Relaxed crystal structures

Mg2CdSeS2 (Cmc21), relaxed in r2SCAN:
{"group": "Cmc2_1", "cell": {"a": 12.423, "b": 7.138, "c": 6.667}, "sites": [["Mg", "8b", 0.1739, 0.1603, 0], ["Cd", "4a", 0, 0.3197, 0.4831], ["Se", "4a", 0, 0.3211, 0.8822], ["S", "8b", 0.1735, 0.1601, 0.3684]]}
